Relaxed point defects in CaMgPb2O6 (R3)

Each is one defect in a periodic cell, named by the atoms that it adds and removes. Nearby atoms may have rearranged, and its site needn't be the most stable one. Unless it was free, the lattice is the bulk crystal's, which may come from another functional.

One Pb vacancy (Ca8Mg8O48Pb15), relaxed in r2SCAN:
79
Lattice="5.5954 9.6914 0 0 -19.3829 0 0 6.461 -9.7544" pbc="T T T"
Ca 2.835 -4.817 -9.472
Ca 2.796 4.886 -9.491
Ca 0.051 -9.86 -9.361
Ca 5.562 9.679 -9.352
O 0.101 -12.991 -8.769
O 4.011 -6.607 -8.77
O 1.476 -1.926 -8.752
O 0.909 2.127 -8.758
O 0.624 5.05 -8.809
O 3.803 6.783 -8.787
O 1.128 7.419 -8.846
O 3.26 9.396 -8.767
O 0.901 -7.806 -8.724
O 0.709 -5.046 -8.721
O 3.448 -0.203 -8.739
O 4.021 3.106 -8.738
Pb 2.791 -8.108 -7.796
Pb 0.044 -3.257 -7.788
Pb 2.782 1.661 -7.815
Pb 0.004 -6.485 -7.134
Pb 2.735 7.943 -7.125
Pb 5.549 13.056 -7.123
Pb 2.819 -1.533 -7.018
O 1.825 -9.59 -6.363
O 1.78 0.226 -6.389
O 4.848 8.008 -6.417
O 4.513 11.206 -6.405
O 1.963 -6.609 -6.288
O 4.486 -4.825 -6.257
O 1.78 -3.307 -6.332
O 4.723 -1.518 -6.31
O 4.466 1.578 -6.306
O 1.979 3.183 -6.338
O 4.743 4.984 -6.288
O 1.957 6.346 -6.148
Mg 5.549 9.696 -5.399
Mg 2.746 -4.923 -5.315
Mg 5.553 0.053 -5.346
Mg 2.882 4.822 -5.306
Ca 5.588 -3.244 -5.016
Ca 2.809 -8.144 -4.632
Ca 0.023 -3.182 -4.618
Ca 2.707 1.622 -4.605
O 3.492 -3.419 -3.851
O 0.973 -1.239 -3.912
O 0.549 1.474 -3.853
O 4.022 9.455 -3.887
O 1.185 -14.662 -3.804
O 0.894 -11.015 -3.849
O 0.686 -8.239 -3.824
O 1.186 -4.97 -3.822
O 4.02 -0.073 -3.818
O 3.685 3.51 -3.811
O 3.616 -6.209 -3.732
O 3.554 6.22 -3.727
Pb 2.845 -1.611 -2.952
Pb 2.774 -11.365 -2.934
Pb 5.543 -6.428 -2.868
Pb 5.578 3.234 -2.889
Pb 0.029 -9.716 -2.256
Pb 5.594 9.679 -2.267
Pb 2.785 -4.795 -2.237
Pb 2.749 4.814 -2.213
O 1.836 -3.034 -1.455
O 2.034 -0.085 -1.523
O 1.897 -12.76 -1.368
O 2.049 -9.757 -1.44
O 4.637 -7.982 -1.358
O 1.641 -6.414 -1.356
O 4.53 -1.687 -1.421
O 4.759 1.758 -1.379
O 1.691 3.092 -1.417
O 4.728 4.677 -1.351
O 4.513 8.009 -1.433
O 4.756 -4.986 -1.35
Mg 2.713 -7.918 -0.641
Mg 2.875 1.549 -0.583
Mg 5.532 6.417 -0.573
Mg 0.004 -12.953 -0.48
